Relaxed structures: P-62m Pd2Ge(10-10) on I4/mcm Co2B(110)

2 cells of Pd2Ge(10-10) on 3 of Co2B(110), with [0001] along [1-10]; the film is strained by −0.3% and −4.5% in the plane and +3.5% along its normal. The learned potential PET-MAD placed the film on the substrate, for up to three pairs of terminations. DFT then relaxed up to 6 Å on each side of the interface, with the rest of the substrate held and the rest of the film rigid, and the same atoms of each slab alone.

The interface (24 B, 48 Co, 12 Ge and 24 Pd atoms), relaxed in r2SCAN+rVV10:
108
Lattice="-5.9308 3.6217 0 -0.3521 -7.2435 0 0 0 38.4" pbc="T T F"
Co -0.729 -4.527 6.879
Co -2.588 -0.905 6.879
Co -4.448 2.716 6.879
B -2.765 -4.527 7.445
B -5.73 -2.716 7.445
B -1.659 -2.716 7.445
B -4.624 -0.905 7.445
B -0.553 -0.905 7.445
B -3.518 0.905 7.445
Co -3.694 -2.716 8.012
Co -5.554 0.905 8.012
Co -1.483 0.905 8.012
Co -1.728 -3.917 9.183
Co -5.661 -1.515 9.183
Co -1.589 -1.516 9.183
Co -3.588 -0.295 9.183
Co -3.449 2.106 9.183
Co -5.447 3.326 9.183
Co -3.694 -2.716 10.353
Co -5.554 0.905 10.353
Co -1.483 0.905 10.353
B -2.765 -4.527 10.92
B -5.73 -2.716 10.92
B -1.659 -2.716 10.92
B -4.624 -0.905 10.92
B -0.553 -0.905 10.92
B -3.518 0.905 10.92
Co -0.729 -4.527 11.487
Co -2.588 -0.905 11.487
Co -4.448 2.716 11.487
Co -2.695 -3.326 12.657
Co -4.693 -2.106 12.657
Co -0.622 -2.106 12.657
Co -4.555 0.295 12.657
Co -0.484 0.295 12.657
Co -2.482 1.516 12.657
Co -0.729 -4.527 13.828
Co -2.588 -0.905 13.828
Co -4.448 2.716 13.828
B -2.765 -4.527 14.395
B -5.73 -2.716 14.395
B -1.659 -2.716 14.395
B -4.624 -0.905 14.395
B -0.553 -0.905 14.395
B -3.518 0.905 14.395
Co -3.695 -2.717 14.959
Co -5.553 0.908 14.962
Co -1.482 0.906 14.953
Co -3.805 -5.132 16.136
Co -5.793 -3.919 16.137
Co -1.723 -3.912 16.135
Co -5.659 -1.508 16.135
Co -1.591 -1.51 16.128
Co -3.582 -0.294 16.127
Co -3.688 -2.705 17.294
Co -5.543 0.925 17.292
Co -1.486 0.9 17.277
B -2.756 -4.538 17.83
B -5.744 -2.711 17.832
B -4.61 -0.854 17.85
B -1.62 -2.681 17.851
B -0.561 -0.921 17.857
B -3.528 0.89 17.854
Co -4.785 -4.501 18.523
Co -0.73 -4.527 18.462
Co -2.581 -0.895 18.492
Co -2.648 -3.356 19.539
Co -4.74 -2.076 19.541
Co -0.621 -2.097 19.591
Co -4.545 0.304 19.587
Co -0.473 0.255 19.567
Co -2.519 1.509 19.567
Ge -2.94 -1.49 21.067
Pd -1.033 -5.026 21.155
Pd -4.453 -3.963 21.18
Ge -5.721 0.628 21.628
Pd -0.755 -0.683 21.933
Pd -3.227 0.82 21.932
Pd -2.154 -3.26 23.055
Pd -4.88 -1.585 23.052
Ge -1.528 -5.818 23.451
Ge -4.515 -4.032 23.606
Pd -5.391 1.171 23.963
Pd -2.411 -0.623 24.103
Pd -0.788 -4.628 25.451
Pd -3.735 -2.785 25.543
Ge -4.349 -0.439 25.549
Ge -1.366 -2.264 25.552
Pd -0.046 -0.129 25.605
Pd -3.058 1.711 25.599
Pd -2.435 -0.662 27.155
Pd -5.401 1.149 27.155
Ge -1.546 -5.869 27.534
Ge -4.511 -4.058 27.534
Pd -2.07 -3.397 27.851
Pd -5.035 -1.586 27.851
Pd -0.363 -0.601 29.149
Pd -3.329 1.21 29.149
Ge -2.82 -1.29 29.515
Ge -5.786 0.521 29.515
Pd -1.116 -5.167 29.903
Pd -4.081 -3.356 29.903
Pd -1.662 -2.729 31.18
Pd -4.628 -0.918 31.18
Pd -2.002 0.047 31.492
Pd -4.967 1.858 31.492
Ge -2.947 -4.835 31.559
Ge -5.912 -3.024 31.559

The strained slab of P-62m Pd2Ge(10-10) alone (12 Ge and 24 Pd atoms), relaxed in r2SCAN+rVV10:
36
Lattice="-5.9308 3.6217 0 -0.3521 -7.2435 0 0 0 24" pbc="T T F"
Pd -1.377 -5.078 6.841
Pd -3.87 -3.546 6.839
Ge -2.723 -1.431 7.211
Ge -5.952 0.53 7.215
Pd -0.332 -0.559 7.54
Pd -3.494 0.94 7.535
Pd -4.972 -1.485 8.658
Pd -2.05 -3.366 8.946
Ge -1.492 -5.873 9.099
Ge -4.538 -4.01 9.095
Pd -2.378 -0.651 9.588
Pd -5.412 1.204 9.59
Pd -0.725 -4.674 11.121
Pd -3.817 -2.786 11.12
Ge -4.313 -0.408 11.108
Pd -3.023 1.708 11.132
Ge -1.402 -2.308 11.187
Pd -0.096 -0.165 11.228
Pd -2.438 -0.675 12.757
Pd -5.404 1.136 12.757
Ge -1.549 -5.881 13.136
Ge -4.514 -4.071 13.136
Pd -2.073 -3.41 13.452
Pd -5.038 -1.599 13.452
Pd -0.366 -0.614 14.751
Pd -3.332 1.197 14.751
Ge -2.823 -1.303 15.116
Ge -5.789 0.508 15.116
Pd -1.119 -5.18 15.504
Pd -4.084 -3.369 15.504
Pd -1.665 -2.742 16.782
Pd -4.631 -0.931 16.782
Pd -2.005 0.034 17.093
Pd -4.97 1.845 17.093
Ge -2.95 -4.848 17.16
Ge -5.915 -3.037 17.16

The interface (24 B, 48 Co, 12 Ge and 24 Pd atoms), relaxed in r2SCAN+rVV10:
108
Lattice="-5.9308 3.6217 0 -0.3521 -7.2435 0 0 0 38.4" pbc="T T F"
Co -0.729 -4.527 6.812
Co -2.588 -0.905 6.812
Co -4.448 2.716 6.812
B -2.765 -4.527 7.379
B -5.73 -2.716 7.379
B -1.659 -2.716 7.379
B -4.624 -0.905 7.379
B -0.553 -0.905 7.379
B -3.518 0.905 7.379
Co -3.694 -2.716 7.945
Co -5.554 0.905 7.945
Co -1.483 0.905 7.945
Co -1.728 -3.917 9.116
Co -5.661 -1.515 9.116
Co -1.589 -1.516 9.116
Co -3.588 -0.295 9.116
Co -3.449 2.106 9.116
Co -5.447 3.326 9.116
Co -3.694 -2.716 10.287
Co -5.554 0.905 10.287
Co -1.483 0.905 10.287
B -2.765 -4.527 10.853
B -5.73 -2.716 10.853
B -1.659 -2.716 10.853
B -4.624 -0.905 10.853
B -0.553 -0.905 10.853
B -3.518 0.905 10.853
Co -0.729 -4.527 11.42
Co -2.588 -0.905 11.42
Co -4.448 2.716 11.42
Co -2.695 -3.326 12.591
Co -4.693 -2.106 12.591
Co -0.622 -2.106 12.591
Co -4.555 0.295 12.591
Co -0.484 0.295 12.591
Co -2.482 1.516 12.591
Co -0.729 -4.527 13.761
Co -2.588 -0.905 13.761
Co -4.448 2.716 13.761
B -2.765 -4.527 14.328
B -5.73 -2.716 14.328
B -1.659 -2.716 14.328
B -4.624 -0.905 14.328
B -0.553 -0.905 14.328
B -3.518 0.905 14.328
Co -1.834 -6.337 14.904
Co -3.693 -2.714 14.891
Co -5.556 0.903 14.887
Co -1.726 -3.917 16.076
Co -5.662 -1.513 16.076
Co -1.581 -1.507 16.065
Co -3.586 -0.285 16.064
Co -3.45 2.107 16.061
Co -5.446 3.325 16.061
Co -3.688 -2.705 17.233
Co -5.55 0.914 17.216
Co -1.489 0.896 17.239
B -1.62 -2.667 17.745
B -4.598 -0.846 17.746
B -2.784 -4.574 17.764
B -5.764 -2.756 17.767
B -0.547 -0.887 17.805
B -3.506 0.918 17.805
Co -4.455 2.704 18.391
Co -0.723 -4.517 18.469
Co -2.582 -0.893 18.541
Co -2.649 -3.335 19.399
Co -4.722 -2.068 19.401
Co -0.617 -2.058 19.547
Co -4.516 0.325 19.549
Co -0.835 -6.925 19.607
Co -2.816 -5.717 19.605
Pd -2.941 -1.488 21.13
Pd -0.398 -3.991 21.275
Ge -2.843 -4.157 21.616
Ge -5.362 -2.62 21.617
Pd -0.329 -1.051 21.877
Pd -3.742 1.035 21.879
Ge -2.328 -0.484 23.337
Pd -1.424 -5.667 23.495
Pd -1.916 -2.91 23.553
Pd -4.675 -1.224 23.552
Pd -4.471 -3.99 23.66
Ge -5.442 1.084 23.67
Pd -0.589 -0.794 25.114
Pd -3.396 0.923 25.114
Ge -2.596 -4.234 25.55
Ge -5.544 -2.435 25.548
Pd -3.095 -1.733 25.941
Pd -6.053 0.087 25.906
Pd -1.777 -6.247 27.131
Pd -4.742 -4.436 27.131
Ge -0.941 -1.536 27.484
Ge -3.906 0.275 27.484
Pd -2.166 -3.552 27.921
Pd -5.131 -1.741 27.921
Pd -0.171 -0.288 29.412
Pd -3.137 1.523 29.412
Ge -1.109 -5.158 29.55
Ge -4.075 -3.347 29.55
Pd -2.795 -1.254 29.638
Pd -5.76 0.557 29.638
Pd -2.229 -3.659 31.179
Pd -5.195 -1.848 31.179
Ge -0.974 -1.603 31.471
Ge -3.94 0.208 31.471
Pd -1.569 0.76 31.631
Pd -4.534 2.571 31.631

The strained slab of P-62m Pd2Ge(10-10) alone (12 Ge and 24 Pd atoms), relaxed in r2SCAN+rVV10:
36
Lattice="-5.9308 3.6217 0 -0.3521 -7.2435 0 0 0 24" pbc="T T F"
Pd -0.292 -3.814 6.915
Pd -3.257 -2.003 6.915
Ge -2.669 -4.37 7.003
Ge -5.635 -2.559 7.003
Pd -0.6 -0.983 7.338
Pd -3.565 0.828 7.338
Pd -1.51 -5.805 8.822
Pd -4.475 -3.994 8.822
Ge -2.446 -0.674 8.961
Ge -5.411 1.136 8.961
Pd -1.866 -3.059 9.134
Pd -4.831 -1.249 9.134
Pd -0.504 -0.831 10.562
Pd -3.469 0.98 10.562
Ge -2.599 -4.263 11.068
Ge -5.565 -2.453 11.068
Pd -3.066 -1.69 11.41
Pd -6.031 0.12 11.41
Pd -1.778 -6.251 12.606
Pd -4.743 -4.44 12.606
Ge -0.942 -1.54 12.959
Ge -3.908 0.271 12.959
Pd -2.167 -3.555 13.396
Pd -5.132 -1.744 13.396
Pd -0.173 -0.292 14.886
Pd -3.138 1.519 14.886
Ge -1.111 -5.162 15.025
Ge -4.076 -3.351 15.025
Pd -2.796 -1.257 15.112
Pd -5.762 0.553 15.112
Pd -2.23 -3.663 16.654
Pd -5.196 -1.852 16.654
Ge -0.975 -1.606 16.946
Ge -3.941 0.204 16.946
Pd -1.57 0.757 17.106
Pd -4.535 2.567 17.106

The interface (24 B, 48 Co, 12 Ge and 24 Pd atoms), relaxed in r2SCAN+rVV10:
108
Lattice="-5.9308 3.6217 0 -0.3521 -7.2435 0 0 0 38.4" pbc="T T F"
Co -0.729 -4.527 6.721
Co -2.588 -0.905 6.721
Co -4.448 2.716 6.721
B -2.765 -4.527 7.287
B -5.73 -2.716 7.287
B -1.659 -2.716 7.287
B -4.624 -0.905 7.287
B -0.553 -0.905 7.287
B -3.518 0.905 7.287
Co -3.694 -2.716 7.854
Co -5.554 0.905 7.854
Co -1.483 0.905 7.854
Co -1.728 -3.917 9.024
Co -5.661 -1.515 9.024
Co -1.589 -1.516 9.024
Co -3.588 -0.295 9.024
Co -3.449 2.106 9.024
Co -5.447 3.326 9.024
Co -3.694 -2.716 10.195
Co -5.554 0.905 10.195
Co -1.483 0.905 10.195
B -2.765 -4.527 10.762
B -5.73 -2.716 10.762
B -1.659 -2.716 10.762
B -4.624 -0.905 10.762
B -0.553 -0.905 10.762
B -3.518 0.905 10.762
Co -0.729 -4.527 11.329
Co -2.588 -0.905 11.329
Co -4.448 2.716 11.329
Co -2.695 -3.326 12.499
Co -4.693 -2.106 12.499
Co -0.622 -2.106 12.499
Co -4.555 0.295 12.499
Co -0.484 0.295 12.499
Co -2.482 1.516 12.499
Co -0.729 -4.527 13.67
Co -2.588 -0.905 13.67
Co -4.448 2.716 13.67
B -2.765 -4.527 14.236
B -5.73 -2.716 14.236
B -1.659 -2.716 14.236
B -4.624 -0.905 14.236
B -0.553 -0.905 14.236
B -3.518 0.905 14.236
Co -3.696 -2.718 14.812
Co -5.552 0.909 14.799
Co -1.484 0.904 14.788
Co -3.799 -5.131 15.989
Co -5.795 -3.914 15.988
Co -1.725 -3.915 15.968
Co -5.66 -1.51 15.968
Co -1.59 -1.516 15.972
Co -3.588 -0.297 15.971
Co -1.828 -6.326 17.115
Co -3.693 -2.714 17.145
Co -5.548 0.917 17.126
B -2.724 -4.467 17.709
B -5.699 -2.656 17.707
B -1.657 -2.73 17.698
B -4.636 -0.909 17.699
B -0.568 -0.94 17.68
B -3.545 0.872 17.68
Co -0.714 -4.504 18.32
Co -2.588 -0.907 18.381
Co -4.454 2.707 18.422
Co -0.521 0.265 19.316
Co -2.494 1.471 19.308
Co -2.674 -3.325 19.444
Co -4.706 -2.091 19.44
Co -0.635 -2.088 19.425
Co -4.535 0.293 19.425
Ge -0.465 -4.093 20.836
Pd -2.405 -0.6 21.021
Ge -3.691 -2.702 21.519
Pd -2.693 -4.982 21.618
Pd -6.174 -2.854 21.624
Pd -5.071 1.705 21.573
Pd -1.571 -2.747 22.886
Pd -4.694 -0.835 22.891
Ge -0.475 -0.692 23.471
Ge -3.367 1.079 23.47
Pd -4.222 -3.573 23.807
Pd -1.225 -5.33 23.985
Pd -2.601 -0.922 24.993
Pd -5.588 0.858 25.054
Ge -2.105 -3.399 25.364
Ge -5.034 -1.611 25.366
Pd -0.004 -0.043 25.809
Pd -3.007 1.791 25.81
Pd -0.978 -4.927 27.363
Pd -3.943 -3.117 27.363
Pd -1.34 -2.184 27.403
Pd -4.305 -0.373 27.403
Ge -1.93 0.183 27.378
Ge -4.895 1.993 27.378
Pd -0.018 -0.018 28.947
Pd -2.983 1.793 28.947
Ge -2.096 -3.419 29.414
Ge -5.061 -1.608 29.414
Pd -2.591 -0.9 29.718
Pd -5.557 0.911 29.718
Pd -1.352 -5.536 30.947
Pd -4.317 -3.725 30.947
Ge -0.46 -0.74 31.329
Ge -3.425 1.071 31.329
Pd -1.714 -2.797 31.696
Pd -4.68 -0.987 31.696

The strained slab of P-62m Pd2Ge(10-10) alone (12 Ge and 24 Pd atoms), relaxed in r2SCAN+rVV10:
36
Lattice="-5.9308 3.6217 0 -0.3521 -7.2435 0 0 0 24" pbc="T T F"
Ge -0.412 -4.024 6.814
Ge -3.534 -2.474 6.929
Pd -2.734 -4.806 6.959
Pd -5.976 -2.823 6.953
Pd -2.235 -0.346 7.217
Pd -5.091 1.646 7.358
Pd -1.615 -2.676 8.538
Pd -4.59 -0.863 8.535
Ge -0.424 -0.547 8.941
Ge -3.247 1.17 8.943
Pd -4.187 -3.547 9.253
Pd -1.173 -5.274 9.376
Pd -2.558 -0.878 10.579
Pd -5.536 0.908 10.578
Ge -2.058 -3.362 10.92
Ge -4.992 -1.572 10.919
Pd -3.298 -5.405 11.303
Pd -6.244 -3.607 11.301
Pd -0.926 -4.872 12.886
Pd -3.891 -3.061 12.886
Pd -1.287 -2.128 12.927
Pd -4.252 -0.317 12.927
Ge -1.877 0.238 12.902
Ge -4.843 2.049 12.902
Pd -3.283 -5.396 14.47
Pd -6.248 -3.585 14.47
Ge -2.043 -3.364 14.938
Ge -5.009 -1.553 14.938
Pd -2.539 -0.845 15.241
Pd -5.504 0.966 15.241
Pd -1.299 -5.481 16.471
Pd -4.265 -3.67 16.471
Ge -0.407 -0.685 16.852
Ge -3.373 1.126 16.852
Pd -1.662 -2.742 17.22
Pd -4.627 -0.931 17.22
